Relaxed surfaces of HfGe2O6 (C2/c)

Miller indices refer to the conventional cell with roughly a = 10.3 Å, b = 9.4 Å, c = 5.7 Å, beta = 109.5°. A slab's termination, or an adsorbate's site, needn't be the most stable one. Unless it was free, the lattice is the bulk crystal's, which may come from another functional.

A (100) slab (12 Ge, 6 Hf and 36 O atoms), relaxed in r2SCAN+rVV10 with the first 24 atoms held:
54
Lattice="5.6352 0 0 0 9.2625 0 0 0 29.1845" pbc="T T F"
O 0.771 4.039 12.113
O 3.589 5.223 12.113
O 4.677 0.077 12.286
O 1.859 9.185 12.286
O 3.158 2.424 12.43
O 0.34 6.839 12.43
Ge 3.23 0.774 12.946
Ge 0.412 8.489 12.946
Ge 0.714 3.858 13.884
Ge 3.531 5.405 13.884
O 0.786 2.207 14.4
O 3.604 7.055 14.4
O 4.902 4.554 14.545
O 2.085 4.708 14.545
O 3.173 0.592 14.717
O 0.355 8.671 14.717
Hf 1.409 0.983 15.808
Hf 4.226 8.28 15.808
O 5.28 0.592 16.899
O 2.462 8.671 16.899
O 3.55 4.554 17.071
O 0.733 4.708 17.071
O 2.031 2.207 17.216
O 4.849 7.055 17.216
O 5.463 4.243 7.335
O 2.645 5.02 7.335
O 3.383 2.307 7.486
O 0.565 6.956 7.486
Ge 3.869 3.922 7.978
Ge 1.051 5.34 7.978
O 1.19 0.243 8.293
O 4.008 9.02 8.293
Ge 2.774 0.994 8.526
Ge 5.592 8.268 8.526
O 4.022 4.304 9.732
O 1.205 4.958 9.732
O 2.423 1.965 9.928
O 5.24 7.297 9.928
Hf 2.511 3.596 11.003
Hf 5.328 5.667 11.003
Ge 2.102 3.849 17.692
Ge 4.919 5.413 17.692
Ge 5.247 0.79 18.691
Ge 2.429 8.472 18.691
O 3.735 0.19 19.31
O 0.917 9.072 19.31
O 5.401 2.364 19.376
O 2.053 3.981 19.443
O 4.871 5.282 19.443
O 2.584 6.899 19.376
Hf 0.085 3.91 20.623
Hf 2.903 5.352 20.623
O 4.136 4.217 21.67
O 1.318 5.046 21.67

A (11-1) slab (12 Ge, 6 Hf and 36 O atoms), relaxed in r2SCAN+rVV10:
54
Lattice="6.8711 0 0 -0.7592 7.7025 0 0 0 28.7211" pbc="T T F"
O 1.217 2.553 7.583
O 2.531 5.886 8.158
Ge 0.549 1.408 8.686
O 5.69 1.623 8.812
Hf 1.813 4.095 8.771
O 0.083 7.434 8.926
O 3.623 3.478 8.975
O -0.405 4.339 9.249
Ge 5.185 3.121 9.546
Ge 2.891 6.53 9.761
O 1.242 2.252 10.196
O 3.377 0.469 10.332
Hf -0.411 6.11 10.345
O 4.505 6.19 10.306
O 1.657 5.418 10.472
Ge 2.09 1.152 11.296
O 5 2.888 11.262
O 0.208 7.575 11.786
O -0.451 5.135 12.256
O 2.616 2.028 12.69
Ge 5.446 3.732 12.701
O 4.064 4.356 13.559
O 2.214 6.438 13.636
O 6.244 2.56 13.676
Hf 0.258 6.508 13.679
O 5.02 7.057 14.037
Ge 3.709 5.885 14.299
Ge 2.403 1.817 14.422
O 1.091 0.645 14.684
Hf 5.854 1.195 15.042
O -0.132 5.142 15.045
O 3.898 1.264 15.085
O 2.048 3.346 15.163
Ge 0.666 3.97 16.02
O 3.496 5.674 16.031
O 6.562 2.567 16.465
O 5.903 0.128 16.935
Ge 4.022 6.55 17.425
O 1.112 4.815 17.46
O 4.455 2.284 18.249
O 1.607 1.513 18.415
Hf 6.522 1.592 18.376
O 2.734 7.233 18.389
O 4.87 5.451 18.525
Ge 3.221 1.173 18.96
Ge 0.927 4.581 19.175
O 6.517 3.364 19.472
O 2.489 4.224 19.746
O 6.029 0.269 19.795
Hf 4.299 3.607 19.95
O 0.422 6.08 19.909
Ge 5.563 6.295 20.036
O 3.581 1.816 20.563
O 4.895 5.15 21.139

A (100) slab (12 Ge, 6 Hf and 36 O atoms), relaxed in r2SCAN+rVV10:
54
Lattice="5.6352 0 0 0 9.2625 0 0 0 31.6159" pbc="T T F"
O 4.949 4.398 7.433
O 2.131 4.865 7.433
Ge 3.481 4.191 8.354
Ge 0.663 5.072 8.354
O 3.082 2.774 9.288
O 0.265 6.488 9.288
O 0.756 4.106 9.873
O 3.574 5.156 9.873
Hf 2.463 3.69 11.014
Hf 5.281 5.572 11.014
O 0.732 4.157 12.229
O 3.55 5.105 12.229
O 4.739 0.25 12.267
O 2.971 2.349 12.341
O 0.153 6.914 12.341
O 1.921 9.012 12.267
Ge 3.203 0.744 12.91
Ge 0.386 8.519 12.91
Ge 0.705 3.885 13.973
Ge 3.523 5.378 13.973
O 0.732 2.219 14.438
O 3.55 7.044 14.438
O 2.121 4.625 14.644
O 4.939 4.637 14.644
O 3.15 0.584 14.683
O 0.333 8.679 14.683
Hf 1.409 0.985 15.808
Hf 4.226 8.277 15.808
O 5.302 0.584 16.933
O 2.485 8.679 16.933
O 0.697 4.625 16.972
O 3.514 4.637 16.972
O 2.086 2.219 17.178
O 4.903 7.044 17.178
Ge 2.112 3.885 17.643
Ge 4.93 5.378 17.643
Ge 5.25 0.744 18.705
Ge 2.432 8.519 18.705
O 3.714 0.25 19.349
O 5.482 2.349 19.275
O 2.664 6.914 19.275
O 0.896 9.012 19.349
O 2.085 4.157 19.387
O 4.903 5.105 19.387
Hf 0.354 3.69 20.602
Hf 3.172 5.572 20.602
O 2.062 4.106 21.743
O 4.879 5.156 21.743
O 5.37 2.774 22.328
O 2.553 6.488 22.328
Ge 4.972 4.191 23.262
Ge 2.154 5.072 23.262
O 3.504 4.398 24.183
O 0.686 4.865 24.183

A (110) slab (8 Ge, 4 Hf and 24 O atoms), relaxed in r2SCAN+rVV10:
36
Lattice="5.6352 0 0 1.6913 6.6596 0 0 0 27.6457" pbc="T T F"
O 3.255 0.816 7.377
O 3.744 3.894 7.561
Hf 4.093 5.807 8.112
Ge 3.399 2.326 8.289
O 2.409 6.591 8.61
O 1.852 2.521 9.122
O 4.677 2.139 9.488
Ge 0.598 1.385 9.603
O 4.991 5.798 9.8
O 0.839 0.868 11.25
O 3.404 4.126 11.336
Ge 4.89 5.028 11.347
O 6.248 3.962 11.466
Ge 2.064 4.016 12.434
O 4.827 6.242 12.636
Hf 1.418 0.703 13.085
O 2.128 2.548 13.336
O 2.006 5.487 13.428
O 5.32 1.173 14.218
O 5.198 4.112 14.31
Hf 5.909 5.957 14.561
O 2.5 0.418 15.01
Ge 5.262 2.644 15.212
O 1.079 2.697 16.18
Ge 2.436 1.632 16.299
O 3.923 2.533 16.31
O 6.487 5.792 16.395
O 2.335 0.862 17.846
Ge 6.729 5.274 18.043
O 2.65 4.521 18.158
O 5.474 4.139 18.524
O 4.917 0.069 19.035
Ge 3.928 4.333 19.357
Hf 3.234 0.853 19.533
O 3.582 2.765 20.085
O 4.072 5.844 20.268

A (310) slab (16 Ge, 8 Hf and 48 O atoms), relaxed in r2SCAN+rVV10 with the first 30 atoms held:
72
Lattice="5.6352 0 0 1.6913 14.6949 0 0 0 26.4978" pbc="T T F"
O 5.295 3.392 11.129
Ge 5.223 1.663 11.178
Hf 3.1 6.867 11.421
O 2.424 10.801 11.402
O 5.242 10.654 11.452
Ge 2.405 0.2 11.682
Ge 6.613 11.674 11.8
O 3.776 1.22 12.029
O 0.959 1.074 12.08
Hf 5.918 5.008 12.061
Ge 3.795 10.211 12.304
O 3.723 8.483 12.353
O 1.336 6.852 12.579
O 4.169 13.503 12.707
O 4.154 5.733 12.965
O 6.556 12.079 13.533
O 0.905 4.309 13.79
O 3.738 10.96 13.919
O 1.351 9.329 14.145
Ge 1.279 7.601 14.194
O 2.424 2.043 14.418
Hf 4.791 12.804 14.437
O 5.242 1.897 14.468
Ge 4.097 6.138 14.698
Ge 0.978 2.917 14.816
O 5.468 7.157 15.046
O 2.65 7.011 15.096
Hf 1.974 10.945 15.077
Ge 3.795 1.454 15.32
O 5.414 14.42 15.369
O 3.248 0.023 7.597
O 1.72 9.096 7.586
O 4.222 7.164 7.704
O 2.106 14.055 7.735
O 0.685 5.263 8.201
Ge 6.093 10.143 8.167
O 4.416 9.767 8.311
O 6.303 11.77 8.26
Hf 1.639 0.667 8.448
O 3.486 4.601 8.37
Ge 3.228 8.45 8.355
Ge 4.73 5.76 8.687
O 1.7 2.651 8.929
Hf 6.171 13.822 8.863
Ge 1.913 4.328 9.099
O 5.317 0.897 9.616
O 2.581 7.949 9.851
O 4.185 14.419 10.007
O 4.778 6.147 10.425
O 1.941 5.116 10.717
O 6.547 13.049 10.782
O 4.162 4.763 15.715
O 3.133 12.696 15.78
O 5.931 11.664 16.073
O 0.889 3.393 16.491
O 2.493 9.863 16.647
O 3.701 2.22 16.882
Ge 3.161 13.484 17.398
O 1.682 0.466 17.568
Hf 4.538 3.99 17.635
Ge 5.979 12.052 17.811
Hf 1.744 2.45 18.049
Ge 1.846 9.362 18.143
O 1.588 13.211 18.128
O 4.406 6.042 18.238
O 6.293 8.045 18.187
Ge 4.616 7.669 18.331
O 4.389 12.549 18.297
O 2.968 3.757 18.763
O 6.487 10.648 18.794
O 5.77 3.094 18.901
O 3.354 8.716 18.912

A (110) slab (8 Ge, 4 Hf and 24 O atoms), relaxed in r2SCAN+rVV10 with the first 16 atoms held:
36
Lattice="5.6352 0 0 1.6913 6.6596 0 0 0 26.7862" pbc="T T F"
O 5.295 4.113 10.672
Hf 5.918 5.976 10.771
O 2.462 0.372 11.249
Ge 5.223 2.594 11.499
O 3.776 2.585 12.459
Ge 2.405 1.518 12.611
O 0.959 2.477 12.57
O 6.54 6.136 12.63
O 2.477 0.742 14.156
O 2.424 4.4 14.216
Ge 6.613 5.36 14.175
O 5.242 4.293 14.327
Ge 3.795 4.284 15.287
O 6.556 6.506 15.537
Hf 3.1 0.902 16.015
O 3.723 2.765 16.114
O 5.989 4.684 7.124
O 1.634 0.113 7.272
O 3.28 4.053 7.456
Ge 4.415 5.394 7.534
Ge 1.694 4.213 8.214
O 1.526 2.629 8.917
O 4.811 6.203 9.068
Hf 1.394 0.692 9.234
O 1.877 5.528 9.424
O 5.29 1.19 10.397
O 3.728 5.687 16.389
O 1.505 1.35 17.363
Hf 1.989 6.186 17.552
O 4.207 0.674 17.718
O 1.857 4.249 17.869
Ge 1.688 2.665 18.572
Ge 4.603 1.484 19.252
O 5.738 2.825 19.33
O 0.057 0.106 19.514
O 3.029 2.194 19.662

A (100) slab (20 Ge, 10 Hf and 60 O atoms), relaxed in r2SCAN+rVV10 with the first 36 atoms held:
90
Lattice="5.6352 0 0 0 9.2625 0 0 0 38.7557" pbc="T T F"
O 3.173 0.592 14.717
O 0.355 8.671 14.717
Hf 1.409 0.983 15.808
Hf 4.226 8.28 15.808
O 5.28 0.592 16.899
O 2.462 8.671 16.899
O 3.55 4.554 17.071
O 0.733 4.708 17.071
O 2.031 2.207 17.216
O 4.849 7.055 17.216
Ge 2.104 3.858 17.732
Ge 4.921 5.405 17.732
Ge 5.223 0.774 18.669
Ge 2.405 8.489 18.669
O 5.295 2.424 19.186
O 2.477 6.839 19.186
O 3.776 0.077 19.33
O 0.959 9.185 19.33
O 2.047 4.039 19.503
O 4.864 5.223 19.503
Hf 0.283 3.648 20.594
Hf 3.1 5.614 20.594
O 4.154 4.039 21.684
O 1.336 5.223 21.684
O 2.424 0.077 21.857
O 5.242 9.185 21.857
O 0.905 2.424 22.001
O 3.723 6.839 22.001
Ge 0.978 0.774 22.518
Ge 3.795 8.489 22.518
Ge 4.097 3.858 23.455
Ge 1.279 5.405 23.455
O 4.169 2.207 23.972
O 1.351 7.055 23.972
O 2.65 4.554 24.116
O 5.468 4.708 24.116
O 5.559 4.249 7.388
O 2.741 5.013 7.388
O 3.478 2.307 7.593
O 0.661 6.955 7.593
Ge 3.971 3.93 8.045
Ge 1.153 5.332 8.045
O 1.365 0.245 8.394
O 4.183 9.017 8.394
Ge 2.949 0.981 8.65
Ge 0.131 8.282 8.65
O 4.112 4.322 9.792
O 1.295 4.941 9.792
O 2.651 1.903 10.096
O 5.469 7.359 10.096
Hf 2.609 3.596 11.085
Hf 5.427 5.667 11.085
O 0.802 4.033 12.108
O 3.62 5.229 12.108
O 4.679 0.065 12.285
O 1.861 9.198 12.285
O 3.23 2.513 12.633
O 0.412 6.749 12.633
Ge 3.239 0.804 12.954
Ge 0.422 8.459 12.954
Ge 0.734 3.859 13.894
Ge 3.552 5.403 13.894
O 0.791 2.214 14.404
O 3.608 7.049 14.404
O 4.921 4.553 14.538
O 2.104 4.71 14.538
O 0.928 0.583 24.28
O 3.746 8.68 24.28
Hf 4.809 0.974 25.376
Hf 1.992 8.289 25.376
O 3.08 0.612 26.523
O 3.987 4.436 26.498
O 1.17 4.827 26.498
O 0.262 8.651 26.523
O 5.607 2.211 26.668
O 2.789 7.051 26.668
Ge 5.506 3.863 27.123
Ge 2.688 5.399 27.123
Ge 3.021 0.759 28.307
Ge 0.204 8.504 28.307
O 1.458 0.296 28.914
O 5.483 4.035 28.872
O 2.665 5.228 28.872
O 4.276 8.967 28.914
O 3.298 2.313 28.972
O 0.48 6.949 28.972
Hf 3.558 3.926 30.107
Hf 0.741 5.337 30.107
O 1.982 4.229 31.163
O 4.799 5.033 31.163

A (11-1) slab (20 Ge, 10 Hf and 60 O atoms), relaxed in r2SCAN+rVV10 with the first 36 atoms held:
90
Lattice="6.8711 0 0 -0.7592 7.7025 0 0 0 38.1606" pbc="T T F"
Ge 2.413 1.762 14.536
O 1.071 0.609 14.745
Hf 5.862 1.213 15.04
O -0.058 5.167 15.104
O 3.903 1.2 15.215
O 2.048 3.296 15.263
O 3.475 5.698 15.897
Ge 0.676 3.964 16.108
O 6.451 2.617 16.501
O 5.904 0.132 16.94
Ge 4.048 6.488 17.333
O 1.25 4.753 17.544
O 1.581 1.548 18.226
O 2.677 7.155 18.178
O 4.783 5.284 18.337
Hf 6.493 1.536 18.401
O 4.413 2.139 18.696
Ge 3.071 0.987 18.905
Ge 1.026 4.51 19.256
O -0.316 3.358 19.464
O 6.185 0.213 19.824
Hf 4.475 3.961 19.759
O 2.516 3.949 19.935
O 0.661 6.044 19.982
O 2.847 0.745 20.617
Ge 6.16 6.712 20.827
O 5.064 5.365 21.221
O 4.517 2.88 21.659
Ge 3.42 1.534 22.053
O -0.137 7.501 22.264
O 2.049 2.201 22.898
O 0.194 4.297 22.946
O 4.155 0.33 23.056
Hf 5.106 4.284 23.121
O 3.025 4.888 23.416
Ge 1.684 3.735 23.624
O 1.266 2.554 7.623
O 2.565 5.902 8.204
Ge 0.612 1.408 8.732
O 5.75 1.611 8.839
Hf 1.86 4.1 8.804
O 3.678 3.484 8.939
O 0.138 7.431 8.955
O -0.362 4.338 9.269
Ge 5.226 3.119 9.535
Ge 2.924 6.533 9.813
O 1.308 2.254 10.244
O 4.542 6.18 10.341
O 3.415 0.463 10.407
Hf -0.373 6.111 10.366
O 1.693 5.409 10.512
O 5 2.875 11.246
Ge 2.124 1.146 11.37
O 0.202 7.586 11.805
O -0.43 5.12 12.275
Ge 5.416 3.741 12.676
O 2.641 1.981 12.797
O 4.014 4.403 13.461
O 2.21 6.531 13.528
O 6.19 2.585 13.69
Hf 0.254 6.497 13.693
O 5.029 7.093 13.982
Ge 3.69 5.945 14.19
Ge -0.352 7.255 23.971
O 5.18 6.107 24.178
O 4.778 2.912 24.47
Hf 3.084 6.703 24.468
O 1.128 6.669 24.632
O 0.083 1.094 24.699
O 1.456 3.516 25.364
Ge 5.552 1.756 25.484
O 4.526 0.378 25.886
O 3.136 5.614 26.355
Ge 1.973 4.351 26.791
O 5.968 2.622 26.915
O 2.403 0.088 27.648
O 0.682 5.034 27.754
O 5.667 7.02 27.82
Hf 3.711 7.089 27.795
O 2.789 3.243 27.917
Ge 0.413 6.667 28.348
Ge 5.742 2.379 28.626
O 4.459 1.159 28.892
O 0.419 2.013 29.222
O 3.2 5.769 29.206
O 5.218 3.886 29.322
Hf 2.237 1.397 29.357
Ge 3.485 4.089 29.429
O 0.772 7.298 29.956
O 2.831 2.943 30.537
